Relaxed structures: P63mc InN(10-10) on I4/m Ba2CaWO6(101)

3 cells of InN(10-10) on 2 of Ba2CaWO6(101), with [0001] along [1-1-1]; the film is strained by +3.5% and −3.4% in the plane and +0.3% along its normal. The learned potential PET-MAD placed the film on the substrate, for up to three pairs of terminations. DFT then relaxed up to 6 Å on each side of the interface, with the rest of the substrate held and the rest of the film rigid, and the same atoms of each slab alone.

The interface (16 Ba, 8 Ca, 48 In, 48 N, 48 O and 8 W atoms), relaxed in r2SCAN+rVV10:
176
Lattice="2.9624 5.1322 0 -8.8871 5.1322 0 0 0 56" pbc="T T F"
Ca -2.919 1.754 6.584
O -1.496 3.023 7.508
O 0.345 5.072 7.621
O -1.655 7.59 7.633
O 1.183 2.422 7.668
O -5.774 4.977 7.737
Ba -8.71 5.051 7.736
O -4.398 7.852 7.798
Ba -3.119 5.246 7.853
W -5.933 3.435 8.728
W 0.031 3.427 8.668
O -0.244 1.865 9.79
O 1.444 4.055 9.825
O -1.266 4.375 9.823
O -4.449 4.07 9.871
O -7.19 4.331 9.918
Ba -5.905 6.843 9.897
O -3.021 6.987 9.92
Ba -0.035 6.853 10.059
Ca -0.007 0.009 11.189
Ca -2.955 5.131 11.208
Ba -5.925 3.426 12.396
Ba 0 3.426 12.396
O -2.962 3.284 12.497
O -4.605 6.041 12.466
O 1.32 6.041 12.466
O -7.321 6.085 12.528
O -1.396 6.085 12.528
O -5.925 8.416 12.497
W -2.962 1.715 13.606
W -5.925 6.847 13.606
O -4.282 2.521 14.746
O -1.566 2.477 14.684
O -5.925 5.278 14.715
O 0 5.278 14.715
O -4.529 7.609 14.684
O -7.245 7.653 14.746
Ba 0 0.004 14.816
Ba -2.962 5.136 14.816
Ca -5.925 3.425 16.025
Ca 0 3.425 16.025
Ba -2.962 1.714 17.235
Ba -5.925 6.846 17.235
O 0 1.571 17.335
O -1.643 4.329 17.304
O -2.962 6.704 17.335
O -4.605 9.461 17.304
O -4.359 4.373 17.366
O 1.566 4.373 17.366
W 0 0.002 18.444
W -2.962 5.135 18.444
O -7.491 5.896 19.522
O -1.566 5.896 19.522
O -1.32 0.808 19.584
O -2.962 3.566 19.553
O -4.282 5.941 19.584
O -5.925 8.698 19.553
Ba -5.925 3.424 19.654
Ba 0 3.424 19.654
Ca -2.942 1.722 20.844
Ca -5.951 6.826 20.905
Ba -2.916 5.127 21.954
O -1.368 2.878 22.086
O -6.21 4.802 22.073
Ba 2.9 5.11 22.142
O 1.422 2.712 22.236
O 0.227 5.06 22.186
O -1.744 7.52 22.222
O -4.365 7.472 22.427
W -3.047 8.52 23.304
W 0.021 3.482 23.355
O -4.477 4.304 23.973
O -0.189 1.836 24.136
Ba -2.89 1.787 24.171
O -1.315 4.456 24.275
O -4.298 9.247 24.511
O 1.394 4.123 24.62
Ba -6.316 6.671 24.562
O -2.794 7.165 24.832
Ca -3.102 5.037 25.483
In 2.439 4.664 26.554
In -3.375 8.204 26.666
N 0.641 1.283 26.801
N -2.515 3.072 26.928
N -5.208 4.858 26.882
In -0.485 6.409 27.43
N -5.362 8.185 27.613
In -0.506 2.803 27.688
N 0.622 4.683 27.833
In -6.452 6.257 27.903
N -2.526 6.449 27.907
In -3.584 4.509 28.198
In -5.017 8.794 29.734
N -0.937 2.133 29.822
In 0.994 5.338 29.916
N -6.876 5.537 29.906
In -2.111 7.063 30.001
N -3.945 3.78 30.124
In 0.898 1.925 30.932
N 2.054 3.795 30.935
N -0.927 5.519 30.942
N -3.996 7.282 30.946
In -1.988 3.6 30.975
In -5.061 5.382 31.007
N 0.52 1.245 32.973
N -2.442 2.956 32.973
In 2.388 4.483 32.982
N -5.405 4.667 32.973
In -0.574 6.193 32.982
In -3.536 7.904 32.982
In -0.573 2.771 34.031
In -3.536 4.482 34.031
N 0.519 4.667 34.039
In -6.498 6.193 34.031
N -2.443 6.377 34.039
N -5.405 8.088 34.039
N -0.961 2.101 36.049
N -3.923 3.812 36.049
N -6.886 5.522 36.049
In 0.907 5.338 36.058
In -2.055 7.049 36.058
In -5.017 8.759 36.058
In 0.908 1.916 37.108
In -2.054 3.627 37.108
N 2.001 3.811 37.116
In -5.017 5.337 37.108
N -0.962 5.522 37.116
N -3.924 7.233 37.116
N 0.52 1.245 39.126
N -2.442 2.956 39.126
In 2.388 4.483 39.135
N -5.405 4.667 39.126
In -0.574 6.193 39.135
In -3.536 7.904 39.135
In -0.573 2.771 40.184
In -3.536 4.482 40.184
N 0.519 4.667 40.192
In -6.498 6.193 40.184
N -2.443 6.377 40.192
N -5.405 8.088 40.192
N -0.961 2.101 42.202
N -3.923 3.812 42.202
In 0.907 5.338 42.211
N -6.886 5.522 42.202
In -2.055 7.049 42.211
In -5.017 8.759 42.211
In 0.908 1.916 43.26
In -2.054 3.627 43.26
N 2.001 3.811 43.269
In -5.017 5.337 43.26
N -0.962 5.522 43.269
N -3.924 7.233 43.269
N 0.514 1.232 45.278
N -2.448 2.943 45.278
In 2.379 4.465 45.3
N -5.411 4.654 45.278
In -0.584 6.176 45.3
In -3.546 7.886 45.3
In -0.562 2.787 46.271
In -3.525 4.497 46.271
In -6.487 6.208 46.271
N 0.522 4.668 46.356
N -2.44 6.379 46.356
N -5.403 8.089 46.356
N -0.967 2.082 48.358
N -3.93 3.792 48.358
N -6.892 5.503 48.358
In 0.903 5.33 48.451
In -2.059 7.041 48.451
In -5.021 8.752 48.451
In 1.012 2.09 49.092
In -1.95 3.8 49.092
In -4.912 5.511 49.092
N 2.011 3.827 49.408
N -0.952 5.538 49.408
N -3.914 7.249 49.408

The strained slab of P63mc InN(10-10) alone (48 In and 48 N atoms), relaxed in r2SCAN+rVV10:
96
Lattice="2.9624 5.1322 0 -8.8871 5.1322 0 0 0 35.84" pbc="T T F"
N 0.527 1.259 6.629
N -2.435 2.969 6.629
N -5.398 4.68 6.628
In 2.484 4.65 6.933
In -0.479 6.36 6.933
In -3.441 8.071 6.933
In -0.581 2.761 7.589
In -3.543 4.471 7.589
In -6.506 6.182 7.589
N 0.504 4.642 7.689
N -2.458 6.353 7.689
N -5.42 8.063 7.689
N -0.967 2.094 9.688
N -3.93 3.805 9.688
N -6.892 5.515 9.688
In 0.91 5.346 9.761
In -2.053 7.057 9.761
In -5.015 8.767 9.761
In 0.891 1.892 10.738
In -2.071 3.602 10.738
In -5.034 5.313 10.738
N 1.986 3.789 10.765
N -0.977 5.5 10.765
N -3.939 7.211 10.765
N 0.509 1.234 12.771
N -2.453 2.944 12.771
In 2.377 4.471 12.78
N -5.416 4.655 12.771
In -0.585 6.181 12.78
In -3.547 7.892 12.78
In -0.584 2.759 13.829
In -3.547 4.47 13.829
N 0.508 4.655 13.838
In -6.509 6.181 13.829
N -2.454 6.365 13.838
N -5.416 8.076 13.838
N -0.972 2.089 15.848
N -3.935 3.8 15.848
N -6.897 5.51 15.848
In 0.896 5.326 15.856
In -2.066 7.037 15.856
In -5.029 8.748 15.856
In 0.897 1.904 16.906
In -2.066 3.615 16.906
N 1.99 3.799 16.914
In -5.028 5.325 16.906
N -0.973 5.51 16.914
N -3.935 7.221 16.914
N 0.509 1.234 18.924
N -2.453 2.944 18.924
In 2.377 4.471 18.933
N -5.416 4.655 18.924
In -0.585 6.181 18.933
In -3.547 7.892 18.933
In -0.584 2.759 19.982
In -3.547 4.47 19.982
N 0.508 4.655 19.991
In -6.509 6.181 19.982
N -2.454 6.365 19.991
N -5.416 8.076 19.991
N -0.972 2.089 22
N -3.935 3.8 22
In 0.896 5.326 22.009
N -6.897 5.51 22
In -2.066 7.037 22.009
In -5.029 8.748 22.009
In 0.897 1.904 23.059
In -2.066 3.615 23.059
N 1.99 3.799 23.067
In -5.028 5.325 23.059
N -0.973 5.51 23.067
N -3.935 7.221 23.067
N 0.503 1.22 25.076
N -2.459 2.931 25.076
In 2.368 4.453 25.098
N -5.422 4.642 25.076
In -0.595 6.164 25.098
In -3.557 7.874 25.098
In -0.573 2.775 26.069
In -3.536 4.485 26.069
In -6.498 6.196 26.069
N 0.511 4.656 26.154
N -2.451 6.367 26.154
N -5.414 8.078 26.154
N -0.978 2.07 28.157
N -3.941 3.781 28.157
In 0.892 5.318 28.25
N -6.903 5.491 28.157
In -2.07 7.029 28.25
In -5.032 8.74 28.25
In 1.001 2.078 28.89
In -1.961 3.789 28.89
In -4.923 5.499 28.89
N 2 3.816 29.207
N -0.963 5.526 29.207
N -3.925 7.237 29.207
